Relaxed structures from a DFT study of Ag on Mo's site at the 1/2⟨111⟩ edge dislocation in Mo (Im-3m)

They can include metastable forms and reference structures, such as a clean host or a free molecule. Learned potentials proposed many of the starting structures, and made any amorphous part.

The defect in the dipole's cell (AgMo608), relaxed in PBEsol with the first 429 atoms held:
609
Lattice="39.4671 0 0 0.48 30.9928 -2.5555 0 0 7.6665" pbc="T T T"
Mo 0.737 15.525 -1.279
Mo 19.166 15.548 -1.276
Mo 3.352 15.666 -1.283
Mo 16.553 15.688 -1.271
Mo 5.978 15.79 -1.285
Mo 13.926 15.808 -1.269
Mo 8.623 15.868 -1.281
Mo 11.278 15.875 -1.274
Mo 19.305 20.083 -1.265
Mo 3.249 20.169 -1.292
Mo 16.651 20.191 -1.264
Mo 5.921 20.255 -1.288
Mo 8.605 20.305 -1.281
Mo 11.294 20.31 -1.274
Mo 13.979 20.27 -1.267
Mo 3.116 24.606 -1.279
Mo 16.776 24.633 -1.279
Mo 5.853 24.684 -1.278
Mo 8.585 24.732 -1.278
Mo 11.314 24.739 -1.277
Mo 14.043 24.704 -1.277
Mo 19.711 28.874 -1.284
Mo 2.982 28.958 -1.275
Mo 16.897 29.002 -1.282
Mo 5.782 29.067 -1.276
Mo 8.563 29.141 -1.276
Mo 14.105 29.103 -1.283
Mo 11.332 29.156 -1.281
Mo 7.921 9.15 -0.061
Mo 0.536 0.027 -0.001
Mo 17.433 0.123 -0.001
Mo 3.369 0.162 -0.002
Mo 6.193 0.287 -0.003
Mo 14.602 0.259 -0.001
Mo 8.998 0.365 -0.001
Mo 11.792 0.355 -0.001
Mo 26 4.092 0.002
Mo 28.751 4.053 -0.001
Mo 31.499 4.063 -0.003
Mo 34.255 4.121 -0.004
Mo 23.237 4.174 0.003
Mo 37.024 4.211 -0.005
Mo 0.342 4.321 -0.009
Mo 20.457 4.281 0.006
Mo 3.151 4.448 -0.015
Mo 17.654 4.41 0.012
Mo 6.005 4.602 -0.018
Mo 14.806 4.567 0.015
Mo 11.882 4.737 0
Mo 8.942 4.756 -0.001
Mo 26.061 8.509 -0.007
Mo 28.769 8.474 -0.003
Mo 31.477 8.481 0.001
Mo 34.185 8.527 0.005
Mo 23.36 8.578 -0.009
Mo 36.887 8.604 0.007
Mo 20.668 8.673 -0.008
Mo 39.581 8.703 0.005
Mo 2.783 8.817 0
Mo 17.996 8.785 -0.003
Mo 15.368 8.926 0.015
Mo 5.402 8.957 -0.021
Mo 10.372 9.237 0.008
Mo 28.786 12.909 -0.006
Mo 31.459 12.915 0.003
Mo 26.12 12.958 -0.013
Mo 34.122 12.977 0.009
Mo 23.472 13.054 -0.015
Mo 36.768 13.08 0.011
Mo 20.845 13.179 -0.012
Mo 39.395 13.207 0.009
Mo 2.541 13.349 0.006
Mo 18.233 13.32 -0.008
Mo 5.145 13.5 0.004
Mo 15.631 13.474 -0.004
Mo 7.76 13.626 0.002
Mo 13.021 13.609 -0.001
Mo 10.391 13.67 0
Mo 20.969 17.727 0.007
Mo 39.271 17.75 -0.011
Mo 2.426 17.883 -0.013
Mo 18.353 17.864 0.012
Mo 5.066 17.995 -0.012
Mo 15.719 17.981 0.014
Mo 7.724 18.072 -0.007
Mo 10.396 18.096 0.002
Mo 13.065 18.064 0.01
Mo 2.286 22.367 -0.008
Mo 15.813 22.448 0.007
Mo 18.508 22.36 0.006
Mo 4.986 22.452 -0.007
Mo 7.693 22.509 -0.004
Mo 10.401 22.529 0.001
Mo 13.109 22.507 0.004
Mo 2.124 26.756 0.004
Mo 18.688 26.756 -0.007
Mo 4.898 26.854 0.002
Mo 7.657 26.924 0.001
Mo 10.407 26.95 0
Mo 13.156 26.926 -0.003
Mo 15.914 26.857 -0.004
Mo 21.696 30.924 -0.001
Mo 12.836 9.119 0.058
Mo 4.847 6.682 1.25
Mo 7.726 6.818 1.226
Mo 22.242 2.038 1.281
Mo 36.157 2.006 1.274
Mo 38.969 2.127 1.272
Mo 19.421 2.17 1.283
Mo 2.33 2.26 1.269
Mo 16.58 2.319 1.285
Mo 5.179 2.408 1.269
Mo 8.033 2.543 1.271
Mo 13.721 2.477 1.281
Mo 10.875 2.571 1.279
Mo 25.12 6.316 1.276
Mo 27.85 6.268 1.276
Mo 30.578 6.262 1.276
Mo 33.309 6.298 1.277
Mo 22.385 6.396 1.278
Mo 36.044 6.367 1.277
Mo 19.643 6.496 1.283
Mo 38.785 6.46 1.275
Mo 2.066 6.567 1.267
Mo 16.886 6.612 1.296
Mo 14.068 6.742 1.31
Mo 11.056 6.852 1.3
Mo 27.882 10.699 1.27
Mo 30.571 10.69 1.277
Mo 33.258 10.725 1.284
Mo 22.534 10.842 1.262
Mo 25.2 10.752 1.264
Mo 35.934 10.801 1.29
Mo 38.594 10.906 1.29
Mo 1.764 11.03 1.288
Mo 19.887 10.957 1.265
Mo 17.268 11.093 1.27
Mo 4.369 11.178 1.281
Mo 14.681 11.264 1.281
Mo 6.945 11.353 1.271
Mo 12.107 11.42 1.286
Mo 9.524 11.462 1.274
Mo 22.646 15.356 1.27
Mo 38.463 15.43 1.279
Mo 20.036 15.499 1.276
Mo 1.608 15.573 1.275
Mo 17.425 15.642 1.284
Mo 4.225 15.71 1.271
Mo 6.857 15.822 1.271
Mo 14.804 15.772 1.287
Mo 9.509 15.879 1.276
Mo 12.163 15.86 1.284
Mo 1.477 20.097 1.264
Mo 4.138 20.201 1.263
Mo 14.872 20.248 1.29
Mo 17.538 20.157 1.291
Mo 6.814 20.276 1.27
Mo 9.502 20.311 1.276
Mo 12.19 20.302 1.284
Mo 4.029 24.635 1.277
Mo 17.689 24.604 1.276
Mo 6.765 24.704 1.276
Mo 9.495 24.739 1.278
Mo 12.223 24.732 1.278
Mo 14.953 24.684 1.278
Mo 1.106 28.876 1.282
Mo 3.917 28.997 1.28
Mo 17.833 28.961 1.272
Mo 6.712 29.097 1.28
Mo 12.255 29.145 1.275
Mo 15.033 29.074 1.272
Mo 9.486 29.154 1.278
Mo 37.95 4.246 2.55
Mo 1.275 4.361 2.545
Mo 4.096 4.495 2.539
Mo 6.971 4.659 2.537
Mo 26.964 8.493 2.55
Mo 21.564 8.639 2.547
Mo 24.26 8.552 2.547
Mo 6.254 9.014 2.521
Mo 8.748 9.203 2.507
Mo 27.007 12.936 2.544
Mo 24.353 13.019 2.54
Mo 21.718 13.135 2.542
Mo 19.102 13.271 2.546
Mo 0.676 17.796 2.544
Mo 3.303 17.923 2.542
Mo 5.95 18.025 2.544
Mo 3.185 22.398 2.547
Mo 5.887 22.475 2.549
Mo 19.617 26.718 2.547
Mo 1.48 0.072 2.554
Mo 18.378 0.075 2.554
Mo 4.312 0.206 2.554
Mo 15.544 0.216 2.554
Mo 7.13 0.321 2.553
Mo 12.727 0.331 2.556
Mo 9.93 0.373 2.554
Mo 24.16 4.143 2.558
Mo 26.917 4.074 2.557
Mo 29.666 4.051 2.554
Mo 32.417 4.078 2.552
Mo 35.176 4.148 2.552
Mo 21.386 4.243 2.561
Mo 18.592 4.365 2.566
Mo 15.761 4.51 2.57
Mo 12.871 4.684 2.567
Mo 9.923 4.78 2.555
Mo 29.671 8.472 2.554
Mo 32.38 8.492 2.558
Mo 35.087 8.55 2.561
Mo 37.787 8.635 2.562
Mo 1.008 8.739 2.56
Mo 18.882 8.746 2.551
Mo 3.665 8.86 2.552
Mo 16.235 8.876 2.562
Mo 13.665 9.045 2.599
Mo 11.18 9.222 2.593
Mo 29.677 12.905 2.552
Mo 32.348 12.93 2.561
Mo 35.006 13.008 2.566
Mo 37.646 13.12 2.566
Mo 0.801 13.253 2.564
Mo 3.409 13.399 2.561
Mo 16.498 13.422 2.551
Mo 6.015 13.547 2.559
Mo 13.892 13.569 2.553
Mo 8.635 13.652 2.557
Mo 11.269 13.661 2.556
Mo 19.227 17.82 2.566
Mo 16.6 17.945 2.569
Mo 13.952 18.041 2.567
Mo 8.614 18.086 2.55
Mo 11.287 18.092 2.56
Mo 19.405 22.326 2.561
Mo 16.712 22.421 2.562
Mo 8.596 22.52 2.553
Mo 11.304 22.526 2.557
Mo 14.012 22.491 2.56
Mo 3.05 26.791 2.558
Mo 16.837 26.826 2.55
Mo 5.819 26.882 2.557
Mo 8.574 26.938 2.556
Mo 11.323 26.948 2.554
Mo 14.074 26.907 2.552
Mo 39.539 30.976 2.555
Mo 23.177 1.997 3.836
Mo 37.092 2.045 3.829
Mo 20.364 2.124 3.837
Mo 0.443 2.17 3.827
Mo 3.277 2.308 3.824
Mo 17.53 2.267 3.84
Mo 14.674 2.425 3.839
Mo 6.132 2.458 3.825
Mo 8.98 2.568 3.826
Mo 11.822 2.555 3.837
Mo 26.031 6.296 3.831
Mo 28.759 6.262 3.831
Mo 31.488 6.269 3.831
Mo 34.22 6.318 3.832
Mo 23.297 6.366 3.832
Mo 36.957 6.397 3.832
Mo 0.233 6.494 3.828
Mo 20.558 6.461 3.835
Mo 2.987 6.605 3.816
Mo 17.809 6.572 3.845
Mo 5.788 6.724 3.801
Mo 8.73 6.847 3.791
Mo 26.093 10.73 3.821
Mo 28.778 10.691 3.827
Mo 31.467 10.697 3.834
Mo 34.152 10.747 3.842
Mo 23.421 10.809 3.817
Mo 36.823 10.834 3.845
Mo 20.767 10.916 3.819
Mo 39.476 10.945 3.845
Mo 18.138 11.045 3.824
Mo 2.636 11.076 3.842
Mo 5.231 11.236 3.833
Mo 15.54 11.203 3.832
Mo 7.805 11.399 3.826
Mo 12.967 11.376 3.841
Mo 10.387 11.468 3.835
Mo 23.518 15.311 3.824
Mo 36.719 15.337 3.837
Mo 20.905 15.451 3.829
Mo 39.334 15.478 3.833
Mo 2.48 15.62 3.828
Mo 18.296 15.595 3.837
Mo 15.679 15.732 3.841
Mo 5.101 15.752 3.825
Mo 7.739 15.848 3.828
Mo 13.045 15.837 3.841
Mo 10.394 15.881 3.835
Mo 2.362 20.134 3.819
Mo 18.423 20.121 3.846
Mo 5.028 20.23 3.821
Mo 15.762 20.221 3.846
Mo 7.709 20.293 3.827
Mo 10.398 20.313 3.834
Mo 13.085 20.288 3.841
Mo 2.202 24.575 3.833
Mo 18.602 24.572 3.83
Mo 4.942 24.661 3.832
Mo 7.675 24.72 3.832
Mo 10.405 24.741 3.833
Mo 13.133 24.72 3.833
Mo 15.864 24.66 3.832
Mo 2.045 28.918 3.836
Mo 18.771 28.919 3.827
Mo 4.851 29.034 3.835
Mo 15.964 29.04 3.828
Mo 7.638 29.122 3.835
Mo 13.179 29.128 3.829
Mo 10.409 29.159 3.832
Mo 15.018 6.695 3.86
Mo 12.106 6.833 3.881
Mo 19.324 0.027 5.11
Mo 2.425 0.117 5.11
Mo 5.254 0.248 5.109
Mo 16.488 0.17 5.109
Mo 8.065 0.348 5.109
Mo 13.663 0.298 5.111
Mo 10.86 0.369 5.109
Mo 25.081 4.116 5.113
Mo 27.834 4.061 5.111
Mo 30.582 4.054 5.108
Mo 33.335 4.097 5.107
Mo 22.313 4.207 5.115
Mo 36.099 4.179 5.106
Mo 19.526 4.322 5.119
Mo 38.878 4.283 5.103
Mo 2.211 4.403 5.099
Mo 5.047 4.546 5.093
Mo 16.71 4.458 5.126
Mo 13.843 4.626 5.127
Mo 7.948 4.712 5.099
Mo 10.895 4.772 5.108
Mo 25.16 8.528 5.103
Mo 27.866 8.482 5.106
Mo 30.574 8.474 5.11
Mo 33.283 8.508 5.114
Mo 22.462 8.607 5.102
Mo 35.988 8.576 5.117
Mo 19.774 8.708 5.104
Mo 38.685 8.668 5.117
Mo 1.898 8.776 5.114
Mo 17.114 8.829 5.112
Mo 4.54 8.907 5.101
Mo 14.512 8.981 5.139
Mo 7.095 9.082 5.061
Mo 9.574 9.234 5.087
Mo 27.895 12.919 5.101
Mo 30.568 12.907 5.111
Mo 25.235 12.986 5.096
Mo 33.236 12.951 5.118
Mo 35.888 13.042 5.121
Mo 22.594 13.093 5.096
Mo 19.972 13.224 5.099
Mo 38.521 13.163 5.121
Mo 1.672 13.3 5.119
Mo 4.277 13.45 5.115
Mo 17.365 13.37 5.104
Mo 14.762 13.523 5.107
Mo 6.886 13.59 5.114
Mo 12.146 13.64 5.111
Mo 9.513 13.667 5.112
Mo 1.55 17.84 5.099
Mo 20.099 17.774 5.12
Mo 17.478 17.906 5.124
Mo 4.184 17.96 5.098
Mo 14.837 18.013 5.123
Mo 6.836 18.051 5.101
Mo 9.504 18.094 5.109
Mo 12.177 18.081 5.118
Mo 4.085 22.426 5.103
Mo 17.611 22.392 5.118
Mo 6.79 22.494 5.105
Mo 9.499 22.527 5.11
Mo 12.207 22.519 5.113
Mo 14.913 22.471 5.117
Mo 3.974 26.824 5.113
Mo 17.761 26.792 5.105
Mo 6.739 26.905 5.112
Mo 9.491 26.947 5.111
Mo 12.239 26.94 5.108
Mo 14.993 26.884 5.107
Mo 20.75 30.972 5.11
Mo 12.011 9.179 5.168
Mo 6.746 6.771 6.35
Mo 21.304 2.08 6.392
Mo 38.03 2.085 6.383
Mo 1.385 2.214 6.382
Mo 18.477 2.218 6.394
Mo 4.227 2.357 6.38
Mo 15.628 2.372 6.396
Mo 7.084 2.505 6.384
Mo 12.77 2.521 6.391
Mo 9.927 2.575 6.386
Mo 24.209 6.34 6.387
Mo 26.94 6.28 6.386
Mo 29.668 6.26 6.387
Mo 32.398 6.281 6.387
Mo 35.132 6.341 6.387
Mo 21.472 6.427 6.389
Mo 37.871 6.428 6.387
Mo 1.149 6.53 6.381
Mo 18.727 6.533 6.397
Mo 3.913 6.644 6.367
Mo 15.956 6.653 6.412
Mo 13.098 6.794 6.433
Mo 9.837 6.851 6.375
Mo 26.987 10.712 6.378
Mo 29.674 10.688 6.385
Mo 32.363 10.709 6.392
Mo 24.31 10.779 6.374
Mo 35.044 10.772 6.399
Mo 21.649 10.878 6.373
Mo 37.71 10.868 6.401
Mo 0.888 10.987 6.401
Mo 19.011 11 6.377
Mo 3.505 11.125 6.396
Mo 16.403 11.146 6.383
Mo 6.089 11.297 6.385
Mo 13.826 11.325 6.396
Mo 8.665 11.438 6.381
Mo 11.248 11.452 6.396
Mo 21.775 15.403 6.383
Mo 37.592 15.383 6.391
Mo 29.691 19.53 -1.285
Mo 27.108 19.627 -1.292
Mo 32.27 19.596 -1.269
Mo 24.533 19.799 -1.278
Mo 34.849 19.758 -1.274
Mo 37.442 19.924 -1.287
Mo 21.934 19.952 -1.27
Mo 0.598 20.057 -1.292
Mo 27.928 24.18 -1.341
Mo 25.044 24.306 -1.305
Mo 22.261 24.427 -1.295
Mo 37.089 24.396 -1.263
Mo 19.514 24.537 -1.282
Mo 39.84 24.509 -1.274
Mo 31.099 28.429 -1.271
Mo 28.24 28.452 -1.281
Mo 33.934 28.534 -1.278
Mo 25.391 28.583 -1.288
Mo 22.541 28.735 -1.287
Mo 36.798 28.695 -1.271
Mo 39.631 28.832 -1.273
Mo 31.403 24.098 -1.182
Mo 34.293 24.271 -1.242
Mo 28.897 21.764 -0.057
Mo 28.803 17.34 -0.003
Mo 31.438 17.347 -0.001
Mo 26.18 17.432 0.001
Mo 34.06 17.451 -0.004
Mo 23.574 17.578 0.002
Mo 36.665 17.601 -0.006
Mo 26.413 21.961 -0.038
Mo 33.828 21.982 0.033
Mo 23.836 22.123 -0.009
Mo 36.415 22.139 0.004
Mo 21.19 22.251 0.002
Mo 39.067 22.263 -0.005
Mo 30.142 26.195 -0.003
Mo 27.174 26.325 -0.012
Mo 33.11 26.336 0.007
Mo 24.301 26.497 -0.018
Mo 35.979 26.508 0.013
Mo 21.479 26.635 -0.013
Mo 38.8 26.641 0.009
Mo 30.144 30.621 -0.002
Mo 27.343 30.677 -0.001
Mo 32.946 30.683 -0.002
Mo 24.527 30.786 0
Mo 35.762 30.795 -0.002
Mo 38.595 30.931 -0.001
Mo 31.34 21.778 0.06
Mo 28.882 24.093 1.174
Mo 25.983 24.26 1.236
Mo 30.586 1.847 1.275
Mo 25.039 1.929 1.279
Mo 27.82 1.857 1.279
Mo 33.36 1.902 1.275
Mo 27.91 15.141 1.27
Mo 30.564 15.122 1.277
Mo 25.269 15.228 1.266
Mo 33.214 15.18 1.285
Mo 35.847 15.291 1.284
Mo 30.55 19.534 1.283
Mo 27.97 19.581 1.266
Mo 33.132 19.645 1.288
Mo 25.392 19.737 1.27
Mo 35.708 19.82 1.274
Mo 22.803 19.904 1.283
Mo 20.185 20.042 1.289
Mo 38.312 19.971 1.266
Mo 32.356 24.19 1.335
Mo 35.228 24.317 1.301
Mo 23.181 24.386 1.258
Mo 38.008 24.436 1.29
Mo 1.289 24.542 1.278
Mo 20.43 24.503 1.27
Mo 29.186 28.427 1.266
Mo 26.352 28.524 1.274
Mo 32.046 28.46 1.277
Mo 34.895 28.593 1.285
Mo 23.488 28.685 1.268
Mo 37.743 28.743 1.284
Mo 20.652 28.829 1.27
Mo 37.533 17.651 2.548
Mo 29.687 21.773 2.545
Mo 27.236 21.883 2.497
Mo 24.701 22.069 2.539
Mo 0.493 22.3 2.548
Mo 31.17 26.316 2.501
Mo 25.254 26.442 2.535
Mo 22.417 26.59 2.542
Mo 29.681 17.333 2.555
Mo 27.052 17.393 2.555
Mo 32.314 17.372 2.553
Mo 24.441 17.524 2.557
Mo 34.929 17.499 2.55
Mo 21.839 17.679 2.561
Mo 32.16 21.844 2.612
Mo 34.678 22.035 2.575
Mo 22.075 22.214 2.557
Mo 37.293 22.185 2.554
Mo 28.193 26.257 2.551
Mo 34.074 26.402 2.575
Mo 36.922 26.554 2.569
Mo 39.733 26.682 2.562
Mo 28.28 30.648 2.554
Mo 31.074 30.631 2.555
Mo 25.467 30.744 2.554
Mo 33.88 30.713 2.554
Mo 36.706 30.841 2.553
Mo 22.639 30.878 2.555
Mo 28.744 1.845 3.834
Mo 25.971 1.896 3.835
Mo 31.511 1.861 3.829
Mo 34.293 1.935 3.83
Mo 28.794 15.126 3.827
Mo 31.448 15.133 3.836
Mo 26.146 15.192 3.823
Mo 34.095 15.211 3.84
Mo 28.829 19.56 3.819
Mo 31.412 19.57 3.845
Mo 26.249 19.674 3.824
Mo 33.991 19.694 3.838
Mo 23.67 19.852 3.835
Mo 36.573 19.873 3.827
Mo 21.061 19.998 3.843
Mo 39.187 20.016 3.82
Mo 26.933 24.203 3.78
Ag 30.157 24.161 3.819
Mo 24.117 24.348 3.807
Mo 21.343 24.464 3.824
Mo 38.927 24.472 3.839
Mo 30.143 28.426 3.832
Mo 27.294 28.488 3.816
Mo 32.993 28.497 3.846
Mo 24.439 28.635 3.823
Mo 35.847 28.645 3.84
Mo 21.594 28.782 3.825
Mo 38.689 28.788 3.838
Mo 33.349 24.216 3.879
Mo 36.155 24.359 3.854
Mo 30.56 17.336 5.108
Mo 27.927 17.36 5.11
Mo 33.188 17.409 5.108
Mo 25.311 17.478 5.112
Mo 35.798 17.547 5.106
Mo 22.707 17.628 5.116
Mo 38.402 17.701 5.102
Mo 28.075 21.821 5.057
Mo 30.544 21.779 5.128
Mo 25.567 22.017 5.085
Mo 35.547 22.086 5.122
Mo 22.961 22.17 5.108
Mo 38.18 22.227 5.106
Mo 1.39 22.334 5.104
Mo 20.299 22.289 5.116
Mo 32.094 26.265 5.111
Mo 26.21 26.389 5.087
Mo 23.357 26.544 5.093
Mo 35.028 26.454 5.127
Mo 37.862 26.598 5.12
Mo 1.196 26.72 5.116
Mo 20.545 26.677 5.101
Mo 29.214 30.628 5.107
Mo 26.409 30.705 5.11
Mo 32.008 30.652 5.11
Mo 23.583 30.833 5.11
Mo 34.822 30.753 5.11
Mo 37.65 30.885 5.11
Mo 33.003 21.903 5.166
Mo 29.119 26.304 5.159
Mo 29.665 1.843 6.387
Mo 26.895 1.874 6.391
Mo 32.435 1.878 6.385
Mo 24.11 1.962 6.39
Mo 35.222 1.968 6.386
Mo 29.678 15.12 6.386
Mo 27.027 15.165 6.378
Mo 32.332 15.152 6.393
Mo 34.971 15.249 6.396
Mo 24.393 15.267 6.379
